Relaxed surfaces of MnS (Fm-3m)

Miller indices refer to the conventional cell with roughly a = 5.2 Å. A slab's termination, or an adsorbate's site, needn't be the most stable one. Unless it was free, the lattice is the bulk crystal's, which may come from another functional.

A (100) slab (12 Mn and 12 S atoms), relaxed in r2SCAN+rVV10:
24
Lattice="3.6467 0 0 0 7.2629 0 0 0 27.1459" pbc="T T F"
S 1.823 1.801 7.069
S 1.823 5.432 7.069
Mn 0 3.572 7.302
Mn 0 7.203 7.302
Mn 1.823 1.899 9.62
Mn 1.823 5.53 9.62
S 0 0.056 9.758
S 0 3.687 9.758
S 1.823 1.826 12.263
Mn 0 3.622 12.338
S 1.823 5.458 12.263
Mn 0 7.253 12.338
Mn 1.823 1.902 14.807
Mn 1.823 5.533 14.807
S 0 0.066 14.882
S 0 3.697 14.882
S 1.823 1.837 17.388
S 1.823 5.468 17.388
Mn 0 3.625 17.526
Mn 0 7.256 17.526
Mn 1.823 1.952 19.844
Mn 1.823 5.584 19.844
S 0 0.092 20.077
S 0 3.723 20.077
